Relaxed structures from a DFT study of rutile TiO2; (100) film clamped to the lattice of RuO2

They can include metastable forms, forms that only their symmetry keeps from distorting, and reference structures, such as a clean host or a free molecule. Many lattices were held, and may come from another functional. Learned potentials proposed many of the starting structures, and made any amorphous part.

A crystal, started in the rutile structure (TiO2), relaxed in PBEsol while clamped as a (100) film:
{"group": "Pnn2", "cell": {"a": 4.466, "b": 4.578, "c": 3.094}, "sites": [["O", "4c", 0.2014, 0.3068, 0.5164], ["Ti", "2b", 0, 0.5, 0.9574]]}

A crystal, started in the rutile structure (TiO2), relaxed in r2SCAN+rVV10 while clamped as a (100) film:
{"group": "Pnn2", "cell": {"a": 4.466, "b": 4.558, "c": 3.106}, "sites": [["O", "4c", 0.2002, 0.3067, 0.5139], ["Ti", "2b", 0, 0.5, 0.9625]]}
